Relaxed structures from a DFT study of bis(1-dimethylamino-2-propoxo)copper adsorbed on bare Cu(111)

They can include metastable forms and reference structures, such as a clean host or a free molecule. Learned potentials proposed many of the starting structures, and made any amorphous part.

A slab (C10Cu109H24N2O2), relaxed in r2SCAN+rVV10 with the first 54 atoms held:
147
Lattice="13.0813 0 0 -6.5407 11.3288 0 0 0 30" pbc="T T F"
Cu 2.907 0 5
Cu 7.267 0 5
Cu 11.628 0 5
Cu 0.727 1.259 5
Cu 5.087 1.259 5
Cu 9.448 1.259 5
Cu -1.454 2.518 5
Cu 2.907 2.518 5
Cu 7.267 2.518 5
Cu 0.727 3.776 5
Cu 5.087 3.776 5
Cu 9.448 3.776 5
Cu -1.454 5.035 5
Cu 2.907 5.035 5
Cu 7.267 5.035 5
Cu -3.634 6.294 5
Cu 0.727 6.294 5
Cu 5.087 6.294 5
Cu -1.454 7.553 5
Cu 2.907 7.553 5
Cu 7.267 7.553 5
Cu -3.634 8.811 5
Cu 0.727 8.811 5
Cu 5.087 8.811 5
Cu -5.814 10.07 5
Cu -1.454 10.07 5
Cu 2.907 10.07 5
Cu 1.454 0 7.056
Cu 5.814 0 7.056
Cu 10.174 0 7.056
Cu -0.727 1.259 7.056
Cu 3.634 1.259 7.056
Cu 7.994 1.259 7.056
Cu 1.454 2.518 7.056
Cu 5.814 2.518 7.056
Cu 10.174 2.518 7.056
Cu -0.727 3.776 7.056
Cu 3.634 3.776 7.056
Cu 7.994 3.776 7.056
Cu -2.907 5.035 7.056
Cu 1.454 5.035 7.056
Cu 5.814 5.035 7.056
Cu -0.727 6.294 7.056
Cu 3.634 6.294 7.056
Cu 7.994 6.294 7.056
Cu -2.907 7.553 7.056
Cu 1.454 7.553 7.056
Cu 5.814 7.553 7.056
Cu -5.087 8.811 7.056
Cu -0.727 8.811 7.056
Cu 3.634 8.811 7.056
Cu -2.907 10.07 7.056
Cu 1.454 10.07 7.056
Cu 5.814 10.07 7.056
Cu 2.17 1.238 9.087
Cu 6.532 1.244 9.095
Cu 10.906 1.227 9.129
Cu -0.005 2.503 9.082
Cu 4.35 2.501 9.089
Cu 8.715 2.508 9.083
Cu 2.175 3.761 9.089
Cu 6.532 3.759 9.089
Cu 10.89 3.77 9.082
Cu -0.006 5.023 9.093
Cu 4.36 5.038 9.133
Cu 8.709 5.031 9.083
Cu -2.179 6.284 9.09
Cu 2.172 6.282 9.094
Cu 6.503 6.273 9.109
Cu -0.006 7.542 9.096
Cu 4.361 7.529 9.127
Cu 8.719 7.542 9.081
Cu -2.184 8.803 9.092
Cu 2.178 8.797 9.091
Cu 6.539 8.813 9.108
Cu -4.391 10.059 9.129
Cu -0.004 10.056 9.096
Cu 4.361 10.077 9.138
Cu -2.187 11.311 9.092
Cu 2.167 11.316 9.085
Cu 6.514 11.299 9.182
Cu 2.924 0.002 11.125
Cu 5.083 1.233 11.137
Cu 9.399 1.25 11.095
Cu 0.737 1.285 11.115
Cu -1.455 2.54 11.085
Cu 2.902 2.501 11.125
Cu 7.254 2.493 11.137
Cu 5.085 3.728 11.113
Cu 0.715 3.77 11.137
Cu 9.438 3.761 11.115
Cu -1.462 5.027 11.134
Cu 2.867 5.008 11.113
Cu 7.275 4.986 11.117
Cu 0.706 6.277 11.137
Cu 9.455 6.264 11.12
Cu -1.456 7.533 11.14
Cu 2.861 7.542 11.128
Cu 7.297 7.489 11.059
Cu -3.606 8.778 11.119
Cu 0.706 8.795 11.143
Cu 5.063 8.807 11.107
Cu -1.458 10.052 11.136
Cu 2.867 10.055 11.119
Cu 0.709 11.308 11.14
Cu -5.792 10.076 11.246
Cu 5.079 6.244 11.294
Cu 11.582 0.023 11.37
Cu 6.166 7.985 13.199
O 7.139 9.591 13.156
O 4.84 6.654 13.253
H 0.382 1.067 13.493
H 9.854 1.529 13.526
H 11.42 2.369 13.509
H 4.595 3.89 13.492
N 11.543 0.262 13.629
H 8.752 6.079 13.656
H 6.805 4.987 13.823
H -4.008 11.298 13.844
C 10.865 1.531 13.942
H 3.12 4.772 13.922
H 3.216 10.544 13.932
H 4.661 9.541 14.034
C -0.161 0.377 14.156
C 4.139 4.547 14.245
C -5.915 10.41 14.306
C 4.246 10.519 14.291
C 4.938 5.823 14.401
C 8.599 6.525 14.642
C 6.401 5.525 14.691
H -3.942 7.472 14.672
C -4.475 10.745 14.667
H -3.901 9.831 14.821
N 7.172 6.765 14.855
H 10.805 1.674 15.032
H 6.718 9.846 15.136
H -0.197 0.845 15.154
H 4.095 3.997 15.188
H 4.508 6.391 15.242
H 9.014 5.849 15.405
H 4.251 10.649 15.383
H 2.122 0.027 15.572
H 6.507 4.876 15.575
C 6.966 7.336 16.186
H 5.921 7.613 16.328
H 7.581 8.228 16.296
H 7.249 6.621 16.974

A slab (C10Cu109H24N2O2), relaxed in r2SCAN+rVV10 with the first 54 atoms held:
147
Lattice="13.0813 0 0 -6.5407 11.3288 0 0 0 30" pbc="T T F"
Cu 2.907 0 5
Cu 7.267 0 5
Cu 11.628 0 5
Cu 0.727 1.259 5
Cu 5.087 1.259 5
Cu 9.448 1.259 5
Cu -1.454 2.518 5
Cu 2.907 2.518 5
Cu 7.267 2.518 5
Cu 0.727 3.776 5
Cu 5.087 3.776 5
Cu 9.448 3.776 5
Cu -1.454 5.035 5
Cu 2.907 5.035 5
Cu 7.267 5.035 5
Cu -3.634 6.294 5
Cu 0.727 6.294 5
Cu 5.087 6.294 5
Cu -1.454 7.553 5
Cu 2.907 7.553 5
Cu 7.267 7.553 5
Cu -3.634 8.811 5
Cu 0.727 8.811 5
Cu 5.087 8.811 5
Cu -5.814 10.07 5
Cu -1.454 10.07 5
Cu 2.907 10.07 5
Cu 1.454 0 7.056
Cu 5.814 0 7.056
Cu 10.174 0 7.056
Cu -0.727 1.259 7.056
Cu 3.634 1.259 7.056
Cu 7.994 1.259 7.056
Cu 1.454 2.518 7.056
Cu 5.814 2.518 7.056
Cu 10.174 2.518 7.056
Cu -0.727 3.776 7.056
Cu 3.634 3.776 7.056
Cu 7.994 3.776 7.056
Cu -2.907 5.035 7.056
Cu 1.454 5.035 7.056
Cu 5.814 5.035 7.056
Cu -0.727 6.294 7.056
Cu 3.634 6.294 7.056
Cu 7.994 6.294 7.056
Cu -2.907 7.553 7.056
Cu 1.454 7.553 7.056
Cu 5.814 7.553 7.056
Cu -5.087 8.811 7.056
Cu -0.727 8.811 7.056
Cu 3.634 8.811 7.056
Cu -2.907 10.07 7.056
Cu 1.454 10.07 7.056
Cu 5.814 10.07 7.056
Cu 2.166 1.243 9.09
Cu 6.531 1.236 9.09
Cu 10.889 1.243 9.09
Cu -0.006 2.503 9.082
Cu 4.348 2.496 9.085
Cu 8.721 2.525 9.131
Cu 6.525 3.75 9.068
Cu 2.2 3.784 9.133
Cu 10.877 3.763 9.117
Cu -0.003 5.02 9.078
Cu 8.727 5.025 9.117
Cu -2.197 6.285 9.114
Cu 2.192 6.26 9.13
Cu 6.518 6.291 9.093
Cu -0.003 7.542 9.085
Cu 4.366 7.53 9.123
Cu 8.729 7.522 9.11
Cu -2.184 8.801 9.093
Cu 2.173 8.8 9.088
Cu 6.534 8.807 9.088
Cu -4.37 10.055 9.093
Cu -0.008 10.056 9.098
Cu 4.346 10.062 9.091
Cu -2.192 11.311 9.096
Cu 2.166 11.323 9.093
Cu 6.528 11.319 9.095
Cu 4.351 5.042 9.178
Cu 7.196 4.969 11.022
Cu 0.716 1.237 11.139
Cu 5.072 1.212 11.139
Cu 9.437 1.231 11.14
Cu 2.894 2.464 11.118
Cu 7.241 2.462 11.126
Cu 11.623 2.481 11.116
Cu 0.711 3.738 11.095
Cu 5.071 3.693 11.106
Cu -1.427 5.021 11.091
Cu 0.708 6.288 11.102
Cu -1.45 7.55 11.134
Cu 2.878 7.566 11.108
Cu 7.283 7.586 11.091
Cu -3.63 8.81 11.135
Cu 0.714 8.798 11.139
Cu 5.076 8.841 11.116
Cu -1.463 10.05 11.144
Cu 2.889 10.065 11.133
Cu 7.26 10.072 11.135
Cu -3.646 11.303 11.141
Cu 0.714 11.301 11.143
Cu 5.075 11.321 11.141
Cu 9.431 3.737 11.241
Cu -3.632 6.301 11.229
Cu 5.077 6.32 11.242
Cu 2.902 5 11.356
O 9.097 5.008 12.924
Cu 7.479 6.158 13.122
O 5.562 6.221 13.161
H -1.32 4.764 13.47
H 2.848 7.119 13.455
H 1.18 3.869 13.605
N 2.933 5.042 13.617
H 0.911 5.625 13.636
H 4.525 8.727 13.641
H 10.944 3.219 13.765
H -3.759 8.791 13.764
H 3.386 3.012 13.858
H 4.794 4.09 13.881
H -2.555 6.908 13.925
C 1.537 4.816 14.019
C -2.011 4.237 14.142
C 3.317 6.379 14.121
C 3.759 3.977 14.205
C 9.744 4.959 14.197
C 4.81 6.679 14.26
C 4.964 8.177 14.482
H 6.019 8.443 14.528
C -3.16 6.388 14.677
C -4.219 8.537 14.722
N 8.63 7.089 14.786
H -5.162 9.076 14.799
H 9.077 4.412 14.881
H -1.554 4.189 15.135
H 1.453 4.787 15.117
H 2.879 6.526 15.122
H 5.177 6.148 15.154
H 3.707 4.004 15.304
H 4.471 8.505 15.401
H -3.555 8.865 15.536
H -2.623 6.425 15.638
H 7.783 5.681 16.109
C 7.977 6.752 16.056
H 7.028 7.281 16.13
H 8.607 7.039 16.912

A slab (C10Cu109H24N2O2), relaxed in r2SCAN+rVV10 with the first 54 atoms held:
147
Lattice="13.0813 0 0 -6.5407 11.3288 0 0 0 30" pbc="T T F"
Cu 2.907 0 5
Cu 7.267 0 5
Cu 11.628 0 5
Cu 0.727 1.259 5
Cu 5.087 1.259 5
Cu 9.448 1.259 5
Cu -1.454 2.518 5
Cu 2.907 2.518 5
Cu 7.267 2.518 5
Cu 0.727 3.776 5
Cu 5.087 3.776 5
Cu 9.448 3.776 5
Cu -1.454 5.035 5
Cu 2.907 5.035 5
Cu 7.267 5.035 5
Cu -3.634 6.294 5
Cu 0.727 6.294 5
Cu 5.087 6.294 5
Cu -1.454 7.553 5
Cu 2.907 7.553 5
Cu 7.267 7.553 5
Cu -3.634 8.811 5
Cu 0.727 8.811 5
Cu 5.087 8.811 5
Cu -5.814 10.07 5
Cu -1.454 10.07 5
Cu 2.907 10.07 5
Cu 1.454 0 7.056
Cu 5.814 0 7.056
Cu 10.174 0 7.056
Cu -0.727 1.259 7.056
Cu 3.634 1.259 7.056
Cu 7.994 1.259 7.056
Cu 1.454 2.518 7.056
Cu 5.814 2.518 7.056
Cu 10.174 2.518 7.056
Cu -0.727 3.776 7.056
Cu 3.634 3.776 7.056
Cu 7.994 3.776 7.056
Cu -2.907 5.035 7.056
Cu 1.454 5.035 7.056
Cu 5.814 5.035 7.056
Cu -0.727 6.294 7.056
Cu 3.634 6.294 7.056
Cu 7.994 6.294 7.056
Cu -2.907 7.553 7.056
Cu 1.454 7.553 7.056
Cu 5.814 7.553 7.056
Cu -5.087 8.811 7.056
Cu -0.727 8.811 7.056
Cu 3.634 8.811 7.056
Cu -2.907 10.07 7.056
Cu 1.454 10.07 7.056
Cu 5.814 10.07 7.056
Cu 2.171 1.245 9.083
Cu 6.537 1.247 9.094
Cu 10.893 1.246 9.091
Cu -0.004 2.512 9.097
Cu 4.358 2.506 9.087
Cu 8.72 2.504 9.094
Cu -2.172 3.786 9.145
Cu 2.179 3.781 9.132
Cu 6.535 3.764 9.088
Cu -0.025 5.023 9.123
Cu 4.326 5.023 9.142
Cu 8.715 5.019 9.091
Cu -2.177 6.262 9.134
Cu 2.181 6.261 9.136
Cu 6.529 6.278 9.094
Cu -0.003 7.532 9.095
Cu 4.356 7.539 9.094
Cu 8.714 7.539 9.092
Cu -2.192 8.803 9.085
Cu 2.175 8.797 9.089
Cu 6.532 8.796 9.096
Cu -4.373 10.059 9.093
Cu -0.011 10.062 9.09
Cu 4.351 10.055 9.094
Cu -2.19 11.318 9.092
Cu 2.172 11.314 9.096
Cu 6.527 11.311 9.089
Cu 0.717 1.223 11.102
Cu 5.088 1.229 11.132
Cu 9.434 1.234 11.138
Cu 2.919 2.456 11.095
Cu 7.261 2.491 11.136
Cu 11.606 2.469 11.123
Cu 0.705 3.739 11.128
Cu 5.102 3.743 11.112
Cu 9.418 3.747 11.132
Cu 7.253 5.014 11.125
Cu 0.716 6.294 11.129
Cu 5.091 6.29 11.133
Cu 9.406 6.28 11.112
Cu 7.252 7.539 11.138
Cu -1.483 7.578 11.099
Cu 2.911 7.561 11.121
Cu -3.657 8.799 11.13
Cu 0.718 8.809 11.103
Cu 5.079 8.799 11.141
Cu 7.252 10.049 11.137
Cu -1.468 10.064 11.133
Cu 2.898 10.059 11.137
Cu -3.644 11.296 11.133
Cu 0.718 11.31 11.138
Cu 5.073 11.301 11.135
Cu -1.479 5.015 11.326
Cu 2.907 5.017 11.327
H 1.235 1.852 13.332
H 3.139 2.817 13.333
O 2.586 4.818 13.306
Cu 0.711 5.015 13.34
O -1.164 5.213 13.308
H -1.71 7.216 13.331
H 0.197 8.177 13.332
H 5.161 4.224 13.536
H 9.344 5.816 13.534
H -0.44 1.906 13.894
H 1.872 8.117 13.896
C 3.122 3.704 14.003
C -1.696 6.329 14.003
C 0.602 1.949 14.218
C 0.829 8.078 14.219
C 4.549 4.002 14.418
C -3.125 6.037 14.416
H 0.808 1.093 14.88
H 4.998 3.147 14.93
N 0.856 3.22 14.891
N 0.57 6.809 14.894
H -3.572 6.893 14.927
H 0.625 8.936 14.881
H 4.579 4.876 15.073
H 9.923 5.163 15.072
C 2.273 3.37 15.226
C -0.848 6.663 15.226
H 2.668 2.458 15.705
H -1.242 7.576 15.703
H -1.037 3.278 15.77
H 2.461 6.748 15.776
H 2.366 4.19 15.941
H -0.944 5.844 15.942
C 0.009 3.267 16.078
C 1.414 6.762 16.083
H 0.176 2.392 16.727
H 0.215 4.163 16.659
H 1.205 5.866 16.664
H 1.248 7.637 16.73

A slab (C10Cu109H24N2O2), relaxed in r2SCAN+rVV10 with the first 54 atoms held:
147
Lattice="13.0813 0 0 -6.5407 11.3288 0 0 0 30" pbc="T T F"
Cu 2.907 0 5
Cu 7.267 0 5
Cu 11.628 0 5
Cu 0.727 1.259 5
Cu 5.087 1.259 5
Cu 9.448 1.259 5
Cu -1.454 2.518 5
Cu 2.907 2.518 5
Cu 7.267 2.518 5
Cu 0.727 3.776 5
Cu 5.087 3.776 5
Cu 9.448 3.776 5
Cu -1.454 5.035 5
Cu 2.907 5.035 5
Cu 7.267 5.035 5
Cu -3.634 6.294 5
Cu 0.727 6.294 5
Cu 5.087 6.294 5
Cu -1.454 7.553 5
Cu 2.907 7.553 5
Cu 7.267 7.553 5
Cu -3.634 8.811 5
Cu 0.727 8.811 5
Cu 5.087 8.811 5
Cu -5.814 10.07 5
Cu -1.454 10.07 5
Cu 2.907 10.07 5
Cu 1.454 0 7.056
Cu 5.814 0 7.056
Cu 10.174 0 7.056
Cu -0.727 1.259 7.056
Cu 3.634 1.259 7.056
Cu 7.994 1.259 7.056
Cu 1.454 2.518 7.056
Cu 5.814 2.518 7.056
Cu 10.174 2.518 7.056
Cu -0.727 3.776 7.056
Cu 3.634 3.776 7.056
Cu 7.994 3.776 7.056
Cu -2.907 5.035 7.056
Cu 1.454 5.035 7.056
Cu 5.814 5.035 7.056
Cu -0.727 6.294 7.056
Cu 3.634 6.294 7.056
Cu 7.994 6.294 7.056
Cu -2.907 7.553 7.056
Cu 1.454 7.553 7.056
Cu 5.814 7.553 7.056
Cu -5.087 8.811 7.056
Cu -0.727 8.811 7.056
Cu 3.634 8.811 7.056
Cu -2.907 10.07 7.056
Cu 1.454 10.07 7.056
Cu 5.814 10.07 7.056
Cu 2.175 1.244 9.09
Cu 6.534 1.245 9.088
Cu 10.901 1.231 9.124
Cu -0.013 2.505 9.094
Cu 4.354 2.501 9.093
Cu 8.724 2.523 9.128
Cu 2.179 3.761 9.091
Cu 6.53 3.765 9.09
Cu 10.874 3.759 9.138
Cu -0.01 5.021 9.091
Cu 4.351 5.023 9.094
Cu 8.725 5.001 9.139
Cu -2.187 6.281 9.094
Cu 2.171 6.277 9.095
Cu 6.533 6.279 9.089
Cu -0.006 7.537 9.094
Cu 4.348 7.542 9.09
Cu 8.714 7.537 9.09
Cu -2.187 8.797 9.095
Cu 2.174 8.797 9.093
Cu 6.531 8.801 9.09
Cu -0.009 10.049 9.09
Cu -4.367 10.059 9.092
Cu 4.362 10.079 9.138
Cu -2.184 11.313 9.094
Cu 2.176 11.322 9.098
Cu 6.51 11.316 9.134
Cu 0.753 1.245 11.117
Cu 5.067 1.235 11.137
Cu 9.414 1.234 11.12
Cu -1.437 2.498 11.125
Cu 2.905 2.5 11.137
Cu 7.217 2.496 11.111
Cu 0.729 3.766 11.111
Cu 5.061 3.757 11.134
Cu -1.446 5.043 11.125
Cu 2.895 5.016 11.138
Cu 7.227 5.022 11.118
Cu -3.637 6.302 11.121
Cu 0.722 6.279 11.139
Cu 5.066 6.272 11.133
Cu -1.458 7.541 11.14
Cu 2.891 7.526 11.137
Cu 7.258 7.529 11.114
Cu -3.637 8.793 11.136
Cu 0.71 8.785 11.136
Cu 5.076 8.762 11.117
Cu -1.465 10.048 11.137
Cu 2.873 10.027 11.123
Cu 7.281 10.035 11.117
Cu -3.634 11.306 11.133
Cu 0.698 11.302 11.11
Cu 9.414 3.771 11.316
Cu 5.102 11.294 11.306
O 11.268 0.117 13.256
H 7.857 0.221 13.344
Cu 10.532 1.855 13.324
H 0.274 3.379 13.35
O 9.753 3.574 13.271
H 7.355 5.008 13.428
H 7.066 9.93 13.44
H 0.553 1.149 13.596
H 7.438 2.439 13.565
H 8.783 5.906 13.976
H 5.604 9.08 13.972
C 8.107 5.086 14.226
C 6.304 9.877 14.23
C 8.03 0.17 14.423
C 0.032 3.454 14.414
C 8.875 3.789 14.368
C 5.578 11.198 14.366
C 0.009 1.029 14.544
C 7.941 2.597 14.53
H -0.58 4.346 14.558
H 2.129 10.635 14.617
N -0.719 2.272 14.828
H 7.06 0.025 14.923
N 8.701 1.387 14.869
H 0.973 3.563 14.976
H 7.581 5.331 15.152
H 6.812 9.613 15.162
H 0.752 0.813 15.328
H 7.158 2.799 15.279
H 9.506 3.863 15.27
H 4.929 11.143 15.256
C 8.89 1.307 16.315
C -0.994 2.377 16.259
H -1.623 3.247 16.45
H 9.533 0.46 16.557
H 11.576 1.487 16.616
H 9.35 2.217 16.694
H 7.926 1.166 16.83
H -0.059 2.494 16.831

The free adsorbate (C10CuH24N2O2, net moment 1 μB), relaxed in r2SCAN+rVV10:
39
C10CuH24N2O2
Cu -0.001 0 0.003
O 1.577 0.894 0.441
C 1.422 2.274 0.522
C 2.743 2.984 0.266
C 0.371 2.718 -0.497
N -0.81 1.835 -0.398
C -1.659 2.178 0.749
C -1.612 1.836 -1.624
H 1.073 2.576 1.531
H 3.481 2.66 0.999
H 3.115 2.725 -0.728
H 2.639 4.071 0.335
H 0.792 2.578 -1.497
H 0.077 3.771 -0.383
H -2.097 3.177 0.622
H -1.067 2.166 1.663
H -2.451 1.435 0.826
H -2.401 1.094 -1.522
H -2.044 2.829 -1.807
H -0.98 1.562 -2.467
O -1.612 -0.885 -0.322
C -1.578 -2.23 0.029
C -2.6 -3.025 -0.771
C -0.17 -2.774 -0.217
N 0.822 -1.838 0.354
C 2.144 -1.984 -0.26
C 0.935 -1.975 1.811
H -1.818 -2.367 1.103
H -3.598 -2.629 -0.586
H -2.592 -4.085 -0.499
H -2.389 -2.93 -1.839
H -0.022 -3.787 0.186
H -0.002 -2.799 -1.297
H 2.795 -1.203 0.128
H 2.568 -2.974 -0.045
H 2.055 -1.861 -1.339
H 1.6 -1.196 2.179
H -0.045 -1.855 2.27
H 1.334 -2.963 2.077

A slab (C10Cu109H24N2O2), relaxed in rev-vdW-DF2 with the first 54 atoms held:
147
Lattice="13.2553 0 0 -6.6277 11.4794 0 0 0 30.399" pbc="T T F"
Cu 2.946 0 5.066
Cu 7.364 0 5.066
Cu 11.783 0 5.066
Cu 0.737 1.276 5.066
Cu 5.155 1.276 5.066
Cu 9.574 1.276 5.066
Cu -1.473 2.551 5.066
Cu 2.946 2.551 5.066
Cu 7.364 2.551 5.066
Cu 0.737 3.826 5.066
Cu 5.155 3.826 5.066
Cu 9.574 3.826 5.066
Cu -1.473 5.102 5.066
Cu 2.946 5.102 5.066
Cu 7.364 5.102 5.066
Cu -3.682 6.378 5.066
Cu 0.737 6.378 5.066
Cu 5.155 6.378 5.066
Cu -1.473 7.654 5.066
Cu 2.946 7.654 5.066
Cu 7.364 7.654 5.066
Cu -3.682 8.928 5.066
Cu 0.737 8.928 5.066
Cu 5.155 8.928 5.066
Cu -5.891 10.204 5.066
Cu -1.473 10.204 5.066
Cu 2.946 10.204 5.066
Cu 1.473 0 7.15
Cu 5.891 0 7.15
Cu 10.309 0 7.15
Cu -0.737 1.276 7.15
Cu 3.682 1.276 7.15
Cu 8.1 1.276 7.15
Cu 1.473 2.551 7.15
Cu 5.891 2.551 7.15
Cu 10.309 2.551 7.15
Cu -0.737 3.826 7.15
Cu 3.682 3.826 7.15
Cu 8.1 3.826 7.15
Cu -2.946 5.102 7.15
Cu 1.473 5.102 7.15
Cu 5.891 5.102 7.15
Cu -0.737 6.378 7.15
Cu 3.682 6.378 7.15
Cu 8.1 6.378 7.15
Cu -2.946 7.654 7.15
Cu 1.473 7.654 7.15
Cu 5.891 7.654 7.15
Cu -5.155 8.928 7.15
Cu -0.737 8.928 7.15
Cu 3.682 8.928 7.15
Cu -2.946 10.204 7.15
Cu 1.473 10.204 7.15
Cu 5.891 10.204 7.15
Cu 2.197 1.249 9.205
Cu 11.05 1.235 9.246
Cu 6.617 1.254 9.214
Cu -0.006 2.531 9.199
Cu 4.405 2.529 9.207
Cu 8.83 2.535 9.202
Cu 2.203 3.805 9.207
Cu 6.617 3.802 9.206
Cu 11.033 3.815 9.2
Cu -0.008 5.085 9.213
Cu 8.824 5.091 9.201
Cu -2.209 6.363 9.208
Cu 2.199 6.361 9.212
Cu 6.588 6.35 9.227
Cu -0.007 7.638 9.215
Cu 4.419 7.622 9.249
Cu 8.832 7.637 9.198
Cu -2.215 8.915 9.21
Cu 2.206 8.909 9.209
Cu 6.623 8.925 9.232
Cu -4.454 10.188 9.248
Cu -0.006 10.185 9.215
Cu -2.218 11.456 9.21
Cu 2.195 11.459 9.203
Cu 4.417 5.102 9.254
Cu 4.419 10.204 9.261
Cu 6.599 11.443 9.303
Cu 9.524 1.255 11.241
Cu -1.477 2.563 11.228
Cu 7.391 7.578 11.203
Cu 5.148 1.24 11.287
Cu 0.744 1.294 11.261
Cu 2.938 2.526 11.275
Cu 7.349 2.516 11.286
Cu 0.721 3.811 11.288
Cu 5.149 3.766 11.256
Cu 9.562 3.8 11.265
Cu 7.37 5.041 11.26
Cu -1.485 5.084 11.284
Cu 2.902 5.067 11.259
Cu 9.578 6.337 11.263
Cu 0.713 6.352 11.288
Cu -1.479 7.624 11.288
Cu 2.897 7.632 11.274
Cu -3.659 8.886 11.264
Cu 0.713 8.903 11.292
Cu 5.124 8.91 11.261
Cu -1.481 10.176 11.286
Cu 2.904 10.179 11.269
Cu 0.716 11.449 11.29
Cu -3.669 11.473 11.272
Cu -5.873 10.206 11.399
Cu 11.735 0.014 11.534
Cu 5.143 6.31 11.457
O 7.207 9.707 13.326
Cu 6.264 8.068 13.381
O 4.97 6.693 13.456
H 0.392 1.043 13.68
H 10.029 1.545 13.739
H 11.614 2.372 13.703
H 4.769 3.911 13.657
N 11.712 0.256 13.839
H 8.931 6.176 13.8
H 6.992 5.044 13.969
H -4.077 11.399 14.021
C 11.05 1.538 14.15
H 3.278 10.701 14.138
H 3.284 4.765 14.157
H 4.726 9.678 14.235
C -0.155 0.351 14.351
C 4.325 4.551 14.441
C -6.003 10.523 14.488
C 4.316 10.665 14.497
C 5.11 5.842 14.594
C 8.779 6.597 14.806
C -4.553 10.84 14.845
C 6.588 5.564 14.858
H -3.942 7.556 14.858
N 7.348 6.812 15.039
H -3.985 9.911 14.991
H 11 1.691 15.248
H 6.802 9.952 15.324
H -0.173 0.82 15.359
H 4.324 3.981 15.384
H 4.684 6.396 15.458
H 9.216 5.901 15.552
H 4.321 10.79 15.599
H 6.715 4.892 15.734
H -4.485 11.446 15.763
C 7.142 7.37 16.379
H 6.082 7.612 16.54
H 7.732 8.29 16.488
H 7.462 6.655 17.166

A slab (C10Cu109H24N2O2), relaxed in vdW-DF2 with the first 54 atoms held:
147
Lattice="13.7917 0 0 -6.8958 11.9439 0 0 0 31.629" pbc="T T F"
Cu 3.065 0 5.271
Cu 7.662 0 5.271
Cu 12.259 0 5.271
Cu 0.766 1.327 5.271
Cu 5.363 1.327 5.271
Cu 9.961 1.327 5.271
Cu -1.533 2.655 5.271
Cu 3.065 2.655 5.271
Cu 7.662 2.655 5.271
Cu 0.767 3.981 5.271
Cu 5.363 3.981 5.271
Cu 9.961 3.981 5.271
Cu -1.533 5.308 5.271
Cu 3.065 5.308 5.271
Cu 7.662 5.308 5.271
Cu -3.831 6.636 5.271
Cu 0.766 6.636 5.271
Cu 5.363 6.636 5.271
Cu -1.533 7.963 5.271
Cu 3.065 7.963 5.271
Cu 7.662 7.963 5.271
Cu -3.831 9.289 5.271
Cu 0.767 9.289 5.271
Cu 5.363 9.289 5.271
Cu -6.13 10.617 5.271
Cu -1.533 10.617 5.271
Cu 3.065 10.617 5.271
Cu 1.533 0 7.439
Cu 6.13 0 7.439
Cu 10.726 0 7.439
Cu -0.766 1.327 7.439
Cu 3.831 1.327 7.439
Cu 8.428 1.327 7.439
Cu 1.533 2.655 7.439
Cu 6.13 2.655 7.439
Cu 10.726 2.655 7.439
Cu -0.766 3.981 7.439
Cu 3.831 3.981 7.439
Cu 8.428 3.981 7.439
Cu -3.065 5.308 7.439
Cu 1.533 5.308 7.439
Cu 6.13 5.308 7.439
Cu -0.767 6.636 7.439
Cu 3.831 6.636 7.439
Cu 8.428 6.636 7.439
Cu -3.065 7.963 7.439
Cu 1.533 7.963 7.439
Cu 6.13 7.963 7.439
Cu -5.363 9.289 7.439
Cu -0.767 9.289 7.439
Cu 3.831 9.289 7.439
Cu -3.065 10.617 7.439
Cu 1.533 10.617 7.439
Cu 6.13 10.617 7.439
Cu 2.281 1.292 9.571
Cu 6.882 1.297 9.584
Cu 11.493 1.275 9.615
Cu -0.013 2.627 9.563
Cu 4.578 2.621 9.573
Cu 9.184 2.63 9.57
Cu 6.88 3.947 9.571
Cu 2.287 3.95 9.574
Cu 11.473 3.964 9.567
Cu -0.014 5.284 9.583
Cu 4.594 5.305 9.639
Cu 9.179 5.29 9.568
Cu -2.305 6.615 9.577
Cu 2.284 6.609 9.579
Cu 6.846 6.603 9.608
Cu -0.013 7.939 9.585
Cu 4.595 7.917 9.628
Cu 9.179 7.938 9.57
Cu -2.31 9.269 9.575
Cu 2.291 9.264 9.576
Cu 6.884 9.278 9.623
Cu -4.648 10.593 9.631
Cu -0.009 10.589 9.585
Cu 4.593 10.607 9.63
Cu -2.311 11.91 9.577
Cu 2.28 11.915 9.572
Cu 6.862 11.892 9.686
Cu 9.901 1.296 11.703
Cu 0.769 1.356 11.709
Cu 3.053 2.621 11.739
Cu 7.644 2.601 11.749
Cu 12.246 2.66 11.679
Cu 5.355 3.887 11.708
Cu 9.945 3.94 11.73
Cu 0.738 3.959 11.749
Cu 7.67 5.219 11.709
Cu -1.556 5.28 11.745
Cu 2.998 5.255 11.715
Cu 9.959 6.579 11.731
Cu 2.994 7.928 11.726
Cu 7.693 7.869 11.669
Cu -3.806 9.232 11.715
Cu 5.298 9.267 11.71
Cu -1.546 10.575 11.748
Cu 3.011 10.582 11.735
Cu -3.809 11.936 11.726
Cu 5.355 1.274 11.751
Cu 0.731 6.599 11.752
Cu -1.546 7.92 11.751
Cu 0.732 9.253 11.755
Cu 0.739 11.899 11.753
Cu 5.327 6.507 11.946
Cu -6.096 10.656 11.889
Cu 12.189 0.02 11.988
Cu 6.509 8.48 13.935
O 7.415 10.17 13.875
O 5.326 6.974 13.998
H 5.089 4.199 14.349
H 0.382 1.04 14.367
H 12.168 2.402 14.372
H 10.579 1.621 14.463
H 9.293 6.576 14.545
N 12.227 0.286 14.556
H -4.326 11.816 14.618
H 7.353 5.372 14.709
H 3.608 5.077 14.764
C 11.598 1.604 14.851
H 3.504 11.236 14.896
C -0.144 0.341 15.026
H 4.917 10.183 14.973
C 4.632 4.87 15.082
C -6.269 10.948 15.086
C 5.424 6.176 15.205
C 4.539 11.171 15.235
C -4.788 11.219 15.41
H -4.244 10.275 15.48
C 6.903 5.904 15.552
C 9.12 6.957 15.552
H -4.15 7.91 15.653
N 7.668 7.163 15.765
H 11.572 1.793 15.936
H 7.098 10.353 15.904
H -0.115 0.767 16.045
H 4.599 4.353 16.046
H 4.97 6.77 16.013
H 9.544 6.244 16.278
H 4.561 11.29 16.331
H 6.972 5.252 16.44
H -4.681 11.756 16.358
C 7.426 7.724 17.115
H 7.986 8.653 17.227
H 6.366 7.939 17.253
H 7.747 7.026 17.907
